Relaxed point defects in MgCu7Al5 (Imm2)

Each is one defect in a periodic cell, named by the atoms that it adds and removes. Nearby atoms may have rearranged, and its site needn't be the most stable one. Unless it was free, the lattice is the bulk crystal's, which may come from another functional.

One Mg vacancy (Al20Cu28Mg3), relaxed in r2SCAN:
51
Lattice="-4.8969 8.4565 0 -4.8969 -8.4565 0 4.8969 0 8.5406" pbc="T T T"
Cu -7.309 -1.945 0.007
Cu -2.485 -1.945 0.007
Cu -7.309 1.983 0.007
Cu -2.484 1.983 0.007
Al -4.897 -5.725 0.062
Al -4.897 -2.976 0.077
Al -4.897 3.015 0.076
Al -4.897 5.767 0.062
Al -2.45 -4.209 1.342
Al -2.447 4.247 1.342
Al -7.412 0.019 1.561
Al -2.381 0.019 1.561
Cu -3.654 -6.334 2.184
Cu -6.117 -2.053 2.168
Cu -3.676 -2.053 2.168
Cu -1.243 -2.083 2.184
Cu -6.118 2.092 2.168
Cu -3.675 2.092 2.168
Cu -1.243 2.122 2.184
Cu -3.654 6.374 2.184
Cu -4.897 -4.208 2.449
Cu -4.897 4.247 2.445
Al 0 0.02 2.923
Al -4.897 0.019 3.061
Mg -2.447 -4.21 4.188
Mg -2.449 4.246 4.188
Al -2.444 -7.133 4.338
Cu -4.897 -2.283 4.284
Cu 0 -2.296 4.278
Al -2.453 -1.283 4.338
Al -2.453 1.323 4.338
Cu -4.897 2.325 4.284
Cu 0 2.333 4.279
Al -2.444 7.173 4.338
Al 0 0.019 5.585
Al -4.897 0.019 5.829
Al 0 -4.216 5.94
Al 0 4.256 5.936
Cu -1.235 -6.292 6.428
Cu -3.661 -2.125 6.428
Cu -1.211 -2.119 6.434
Cu 1.212 -2.119 6.434
Cu -3.662 2.164 6.428
Cu -1.211 2.158 6.435
Cu 1.212 2.158 6.435
Cu -1.235 6.332 6.428
Cu -2.424 0.02 6.766
Cu 2.424 0.02 6.766
Al -2.449 -4.208 7.263
Al -2.447 4.248 7.263
Mg 0 0.02 8.474

One Cu vacancy (Al20Cu27Mg4), relaxed in r2SCAN:
51
Lattice="-4.8969 8.4565 0 -4.8969 -8.4565 0 4.8969 0 8.5406" pbc="T T T"
Cu -7.345 -1.922 0.031
Cu -2.447 -1.921 0.016
Cu -7.339 1.915 0.027
Al -4.907 -5.543 0.073
Al -4.901 -2.935 0.08
Al -4.879 2.907 0.068
Al -4.895 5.529 0.072
Al -2.446 -4.227 1.337
Al -2.458 4.219 1.342
Al -7.354 0.002 1.72
Al -2.461 0.008 1.677
Cu -3.672 -6.355 2.197
Cu -6.128 -2.094 2.187
Cu -3.671 -2.093 2.182
Cu -1.237 -2.088 2.18
Cu -6.135 2.098 2.198
Cu -3.676 2.094 2.177
Cu -1.237 2.096 2.18
Cu -3.674 6.365 2.187
Cu -4.905 -4.23 2.449
Cu -4.902 4.234 2.457
Al -4.902 0.002 3.021
Al -0.019 0.01 3.019
Mg -2.439 -4.198 4.184
Mg -2.424 4.245 4.201
Cu -4.9 -2.307 4.3
Cu -0.006 -2.305 4.295
Al -2.443 -1.287 4.35
Cu -4.902 2.31 4.304
Cu 0.006 2.307 4.319
Al -2.495 -7.107 4.415
Al -2.43 1.32 4.365
Al -2.448 7.17 4.362
Al -4.898 0.007 5.63
Al 0.042 0.032 5.636
Al 0.005 -4.231 5.974
Al 0.055 4.163 5.985
Cu -3.664 -2.155 6.445
Cu -1.21 6.3 6.445
Cu -1.249 -6.316 6.453
Cu -1.209 -2.124 6.461
Cu 1.225 -2.122 6.452
Cu -3.662 2.139 6.453
Cu -1.138 2.101 6.487
Cu -2.444 0.003 6.733
Cu 2.441 0.029 6.732
Al -2.447 -4.257 7.271
Al -2.42 4.214 7.27
Mg -4.906 -0.003 8.474
Mg -0.03 -0.018 8.484
Cu 2.41 1.918 8.524

One Al vacancy (Al19Cu28Mg4), relaxed in r2SCAN:
51
Lattice="-4.8969 8.4565 0 -4.8969 -8.4565 0 4.8969 0 8.5406" pbc="T T T"
Cu -7.33 -1.948 0.036
Cu -2.464 -1.948 0.036
Cu -7.306 1.936 0.013
Cu -2.488 1.936 0.013
Al -4.897 -3.126 0.124
Al -4.897 2.935 0.082
Al -4.897 5.643 0.093
Al -2.438 -4.254 1.354
Al -2.459 4.203 1.354
Al -7.36 -0.007 1.659
Al -2.434 -0.007 1.659
Cu -3.672 -6.351 2.159
Cu -6.122 -2.114 2.184
Cu -3.672 -2.114 2.184
Cu -1.24 -2.115 2.208
Cu -6.124 2.077 2.179
Cu -3.67 2.077 2.179
Cu -1.225 2.105 2.159
Cu -3.657 6.341 2.208
Cu -4.897 4.218 2.474
Cu -4.897 -4.239 2.551
Al -4.897 -0.006 3.019
Al 0 -0.012 2.985
Mg -2.435 -4.238 4.192
Mg -2.462 4.219 4.192
Al -2.451 -7.161 4.34
Cu -4.897 -2.271 4.306
Cu 0 -2.307 4.312
Al -2.446 1.296 4.34
Cu -4.897 2.281 4.286
Cu 0 2.277 4.278
Al -2.446 -1.315 4.371
Al -2.45 7.142 4.371
Al 0 -0.007 5.626
Al -4.897 -0.013 5.676
Al 0 -4.249 5.92
Al 0 4.228 5.904
Cu -1.231 -6.311 6.432
Cu -3.666 2.145 6.432
Cu -1.213 2.13 6.438
Cu 1.213 2.13 6.438
Cu -3.67 -2.153 6.461
Cu -1.211 -2.153 6.482
Cu 1.211 -2.153 6.482
Cu -1.227 6.304 6.461
Cu -2.454 -0.002 6.79
Cu 2.454 -0.002 6.79
Al -2.466 -4.249 7.267
Al -2.431 4.208 7.267
Mg 0 -7.849 8.503
Mg 0 -0.076 8.483
